Relaxed structures: amorphous Co64B26Ta10

A learned potential made each cell by melting and quenching, and DFT then relaxed it at 0 K.

A cell of the glass, with its volume free (26 B, 64 Co and 10 Ta atoms), relaxed in r2SCAN:
100
Lattice="10.0159 0 0 0 10.0159 0 0 0 10.0159" pbc="T T T"
Co 8.523 0.019 0.07
Co 8.778 3.595 0.194
Co 1.819 6.504 0.157
Co 6.829 1.774 0.316
Co 5.994 6.372 0.341
B 1.367 0.037 0.443
Co 0.371 1.689 0.352
Co 0.365 8.323 0.418
Co 4.365 2.691 0.472
Co 8.014 7.802 0.695
B 5.995 8.212 1.019
Co 2.691 8.834 1.347
B 5.187 4.38 1.427
Co 9.56 6.055 1.576
B 5.122 1.201 1.68
Co 7.305 4.731 1.754
B 1.454 5.417 1.792
Ta 4.014 6.657 1.862
Ta 2.452 1.578 2.039
Co 0.376 3.568 2.03
Co 6.89 9.912 1.962
Co 3.038 4.291 2.055
Co 0.379 9.888 2.177
B 9.311 8.078 2.257
Co 4.706 9.219 2.265
Ta 8.767 1.624 2.419
Co 6.4 2.651 2.427
B 4.43 2.868 2.518
Co 1.47 7.292 2.621
Ta 6.985 7.149 2.941
B 8.579 5.309 3.286
Co 5.173 4.705 3.356
Co 4.522 1.109 3.654
B 0.371 8.616 3.732
Co 8.409 9.33 3.776
B 7.017 4.873 3.883
Co 2.175 9.725 3.87
Ta 0.797 4.913 3.99
Co 0.934 2.195 4.076
Co 3.287 3.295 4.133
Co 8.494 3.43 4.096
Co 9.291 7.034 4.074
Co 3.83 8.034 4.102
B 0.231 0.295 4.178
B 5.305 2.877 4.205
Co 3.22 5.806 4.251
Co 6.804 1.423 4.446
Co 5.965 9.164 4.366
B 2.828 1.435 4.71
Co 5.574 6.379 4.995
Co 1.528 7.368 4.959
Co 9.035 1.214 5.301
Co 8.084 5.557 5.522
Co 6.377 3.921 5.606
Co 3.915 9.861 5.635
B 7.555 9.915 5.584
Co 7.423 7.894 5.812
Co 9.836 8.85 5.808
Co 4.656 2.073 6.005
B 9.944 6.412 5.986
B 5.336 8.148 6.007
B 2.231 8.829 5.973
Co 1.476 0.646 6.12
Co 2.309 2.942 6.094
Co 4.117 4.628 6.08
Co 1.733 5.395 6.19
Ta 9.73 3.453 6.32
Co 3.57 7.254 6.462
Co 7.213 1.995 6.688
Co 5.968 9.891 6.944
B 9.791 1.102 7.069
B 3.081 1.432 7.386
Co 8.626 6.853 7.534
Co 8.37 9.669 7.484
B 1.714 4.067 7.612
Ta 5.786 6.041 7.641
Co 7.805 4.313 7.657
B 4.85 8.393 7.7
Co 3.093 9.455 7.745
Ta 1.219 7.507 7.762
Co 1.179 2.223 8.069
Co 2.894 5.598 8.14
Co 3.581 3.324 8.159
Co 5.264 1.876 8.308
Co 0.17 5.083 8.385
Co 0.632 9.933 8.5
B 7.045 0.765 8.573
Co 8.856 1.894 8.588
B 7.068 2.685 8.563
Co 6.712 8.203 8.705
B 9.082 8.382 8.872
Co 3.892 7.514 9.212
Co 2.754 1.134 9.493
Co 7.996 5.665 9.546
B 9.66 6.765 9.471
B 2.297 8.877 9.456
Co 6.171 4.09 9.569
Ta 4.985 9.902 9.739
Co 4.086 5.057 9.891
Ta 1.736 3.814 9.99

A cell of the glass, with its volume free (26 B, 64 Co and 10 Ta atoms), relaxed in r2SCAN:
100
Lattice="10.0236 0 0 0 10.0236 0 0 0 10.0236" pbc="T T T"
B 3.917 2.511 0.223
B 9.435 7.238 0.23
Ta 2.565 4.664 0.409
B 4.075 7.305 0.447
Co 0.09 3.666 0.69
Ta 7.886 5.416 0.656
Co 4.935 9.153 0.737
B 8.489 0.237 0.867
Co 0.61 0.407 0.968
Ta 1.636 7.891 1.017
Co 3.07 0.669 1.077
Co 8.23 2.241 1.111
Co 5.039 4.008 1.095
B 1.444 2.379 1.344
B 4.763 5.938 1.368
B 6.912 9.353 1.406
Ta 5.665 1.454 1.635
Co 6.368 7.335 1.58
Co 8.849 8.425 1.634
B 6.826 3.526 1.842
Co 0.179 5.95 1.841
Co 3.277 2.776 2.111
Co 4.088 7.479 2.465
B 1.798 1.261 2.661
Co 8.73 4.154 2.707
Co 6.16 5.25 2.803
Co 7.901 0.45 2.888
Co 9.886 2.109 2.881
Co 1.374 3.982 2.889
Co 3.681 5.031 2.899
Co 2.488 9.308 2.903
B 7.336 8.427 2.952
B 7.411 2.386 3.073
Co 8.167 6.546 3.232
Co 5.575 9.403 3.275
Co 0.242 9.913 3.286
Co 2.073 6.759 3.465
Co 3.864 1.059 3.627
Co 5.272 3.053 3.608
Co 0.133 7.775 3.59
B 3.213 3.332 3.986
Co 0.135 5.429 4.133
B 3.765 6.433 4.393
Co 7.289 4.018 4.459
Ta 6.068 7.135 4.621
B 9.15 0.77 4.666
Co 3.744 8.401 4.685
B 1.712 8.602 4.698
Co 8.055 8.865 4.719
Co 9.632 3.268 5.024
Co 4.876 4.933 5.017
B 9.006 7.107 5.031
Ta 1.611 1.224 5.077
Co 2.337 4.792 5.112
Ta 6.881 1.251 5.183
Co 4.442 0.33 5.73
Co 3.817 2.757 5.737
B 5.798 3.298 5.706
Co 0.967 6.879 5.843
Co 0.164 9.211 5.85
Co 8.644 5.364 5.956
B 6.648 5.186 6.111
B 0.536 4.714 6.158
B 6.851 8.66 6.263
B 4.871 8.474 6.392
Co 9.267 1.637 6.517
Co 3.66 6.588 6.492
B 3.415 4.451 6.739
Co 7.47 3.339 6.829
Co 2.516 8.839 6.762
Co 1.563 2.942 6.872
Co 8.507 7.489 6.932
Co 5.976 7.026 7.233
Co 5.431 2.031 7.315
Co 3.078 1.088 7.394
Co 5.31 4.541 7.373
Co 8.295 9.753 7.416
B 9.965 5.995 7.464
Co 5.969 9.834 7.512
Co 1.84 5.251 7.602
Co 0.827 0.473 7.74
B 7.455 1.535 7.768
Co 7.413 5.423 8.124
Co 0.801 7.844 8.057
Ta 9.559 3.805 8.241
B 3.735 5.336 8.285
Co 3.556 3.266 8.448
Co 4.425 8.414 8.515
B 8.9 6.629 8.741
Co 2.77 6.949 8.999
Co 9.178 1.475 9.122
Co 4.509 0.907 9.213
Co 2.341 9.518 9.199
Ta 6.498 3.2 9.288
Ta 7.098 8.006 9.316
Co 1.683 2.067 9.355
Co 9.46 9.119 9.357
Co 0.553 5.825 9.504
Co 5.239 5.987 9.465
Co 6.987 0.547 9.598

A cell of the glass, with its volume free (26 B, 64 Co and 10 Ta atoms), relaxed in r2SCAN:
100
Lattice="9.9973 0 0 0 9.9973 0 0 0 9.9973" pbc="T T T"
B 9.87 8.393 0.099
B 6.392 7.164 0.179
Co 6.293 2.611 0.32
B 4.885 4.218 0.306
Co 4.68 6.189 0.577
Co 8.612 6.791 0.733
Co 6.191 0.221 0.78
B 4.172 0.388 0.858
Ta 2.076 9.217 0.89
Co 2.658 1.865 1.084
Co 0.542 5.148 1.161
Co 8.406 3.808 1.391
B 7.171 8.275 1.359
Co 8.91 9.417 1.515
Co 2.786 6.814 1.617
B 1.556 3.566 1.722
Co 3.505 4.112 1.761
Ta 9.977 1.745 2.043
Co 5.998 4.244 2.07
Co 0.49 7.519 2.125
Co 6.446 6.521 2.211
Ta 4.892 8.497 2.182
Co 7.422 1.569 2.284
Co 4.923 2.163 2.254
B 4.47 5.635 2.534
B 9.453 5.847 2.579
B 1.845 0.71 2.689
B 7.149 9.414 2.657
B 0.54 9.549 2.826
Co 3.671 0.397 2.91
Co 8.325 7.595 3.157
Co 0.069 4.015 3.39
Co 7.927 5.016 3.418
Co 2.177 2.619 3.45
Ta 2.102 5.445 3.527
B 8.429 2.798 3.597
Co 2.223 8.333 3.569
Co 8.721 0.054 3.848
Co 4.241 6.946 3.866
Co 6.09 0.407 4.004
Co 6.449 2.988 3.981
Co 4.27 4.019 3.961
B 0.133 8.449 4.145
Co 5.949 5.448 4.399
Co 9.939 6.38 4.485
Co 6.453 7.963 4.611
Co 1.614 0.371 4.672
Ta 4.088 1.773 4.93
Co 9.927 2.094 4.917
B 7.914 6.513 4.898
Co 4.21 9.11 4.984
B 2.725 3.798 5.18
B 2.922 7.361 5.281
Co 7.585 1.721 5.536
B 7.19 9.646 5.588
B 9.094 0.405 5.743
Ta 8.354 4.097 5.705
Co 8.717 8.35 5.688
Co 3.713 5.57 5.773
B 5.065 7.108 5.773
Co 0.944 4.396 5.868
Co 1.221 8.173 5.919
Co 1.846 2.215 6.178
Co 5.502 3.618 6.167
Co 6.731 5.957 6.464
Co 5.674 0.721 6.569
Co 9.269 6.304 6.701
Co 3.206 0.304 6.83
Co 0.656 0.192 6.952
Co 3.69 7.876 7.077
Co 6.243 8.362 7.077
Co 3.114 3.89 7.23
B 4.151 2.147 7.297
Co 9.631 2.331 7.426
Ta 1.789 6.255 7.401
Co 8.165 0.094 7.514
B 6.668 4.216 7.748
B 4.71 9.439 7.772
Co 6.873 2.118 7.922
B 1.194 3.724 7.858
B 8.084 5.178 7.895
Ta 4.858 5.944 8.123
Co 9.764 8.138 8.061
Co 7.635 6.992 8.422
Co 2.022 8.831 8.406
B 6.332 0.043 8.598
Ta 2.102 1.627 8.642
Co 5.011 3.468 8.567
Co 9.909 5.153 8.776
Co 4.633 1.029 9.008
Co 8.268 3.533 8.999
Co 0.081 0.269 9.324
B 3.114 7.088 9.379
Co 4.664 8.501 9.518
Co 7.757 8.905 9.498
Ta 2.561 4.625 9.62
Co 6.781 5.103 9.834
Co 1.149 6.937 9.8
Co 8.257 1.413 9.935
Co 0.45 2.991 9.87

A cell of the glass, with its volume free (26 B, 64 Co and 10 Ta atoms), relaxed in r2SCAN:
100
Lattice="10.0191 0 0 0 10.0191 0 0 0 10.0191" pbc="T T T"
Co 5.727 8.56 0.32
Ta 8.199 3.268 0.42
Co 3.641 5.071 0.369
Co 6.292 5.918 0.39
B 0.357 6.534 0.443
Co 5.699 3.582 0.632
Co 0.214 8.983 0.611
B 7.166 0.368 0.652
Co 2.168 7.419 0.836
B 3.82 8.728 0.811
Ta 4.894 1.012 1.09
Ta 0.752 2.302 1.117
Co 2.382 10.01 1.144
Co 8.722 5.827 1.208
B 8.702 0.977 1.311
Co 1.172 4.862 1.491
Co 3.23 2.993 1.59
Co 4.438 6.898 1.612
Co 6.898 1.824 2.255
B 8.619 7.667 2.322
Co 6.675 7.12 2.372
B 5.247 2.93 2.526
B 9.488 4.165 2.492
B 1.342 8.83 2.463
Co 7.805 9.518 2.512
Co 0.318 0.391 2.616
Co 7.294 4.249 2.562
Co 5.115 4.959 2.615
Co 0.491 7.076 2.562
Co 4.997 9.094 2.594
Co 2.873 5.521 2.935
Co 8.991 2.271 3.032
Co 2.967 7.981 3.108
Ta 2.678 0.894 3.357
Co 1.351 3.149 3.463
B 9.526 8.703 3.538
Co 8.545 5.902 3.576
Co 5.071 1.243 3.783
Co 3.762 3.319 3.911
B 9.068 0.408 4.021
Co 0.583 5.138 4.033
B 6.345 9.463 4.018
B 1.746 6.762 4.284
Co 7.712 7.921 4.446
Co 6.134 3.282 4.473
Co 6.465 5.704 4.532
Co 7.355 1.113 4.615
B 4.443 5.159 4.554
Co 5.211 7.762 4.568
B 3.477 6.716 4.724
Co 1.394 9.074 4.722
Co 0.65 1.44 4.928
Ta 8.748 3.627 4.994
Co 9.924 7.234 4.97
B 4.856 9.712 5.015
B 3.366 8.596 5.105
B 2.416 2.629 5.259
Co 2.535 4.894 5.351
Co 3.161 0.607 5.685
Co 9.159 9.532 5.786
B 6.469 7.121 6.1
Co 6.696 9.185 6.172
Co 5.429 1.362 6.272
B 6.861 2.986 6.305
Co 2.22 7.12 6.261
B 1.018 0.126 6.431
Co 4.598 6.192 6.423
Ta 4.422 3.604 6.469
Co 1.146 3.395 6.646
Co 6.953 5.084 6.721
B 0.481 8.079 6.666
Ta 0.025 5.59 6.816
Co 7.744 1.304 6.901
Co 4.487 8.757 6.856
Co 8.424 7.481 7.015
Co 9.94 1.537 7.201
Co 2.24 9.074 7.44
Co 2.664 1.783 7.503
Co 8.677 3.483 7.672
B 8.081 9.431 7.667
Co 2.578 5.197 7.82
Co 6.25 7.305 8.117
Co 9.946 9.26 8.137
Co 6.536 3.022 8.319
Co 5.197 4.998 8.538
Ta 6.117 0.264 8.555
Co 0.867 7.165 8.63
Co 8.02 5.646 8.738
B 0.089 2.666 8.896
Ta 3.799 7.278 8.859
Co 4.415 2.452 8.965
Co 1.253 0.856 9.107
Co 3.664 9.976 9.069
Co 8.66 0.943 9.281
Co 2.096 3.417 9.256
Co 0.101 4.731 9.279
B 1.836 8.875 9.387
B 1.85 5.71 9.681
Ta 8.117 8.112 9.787
B 2.861 1.656 10.002
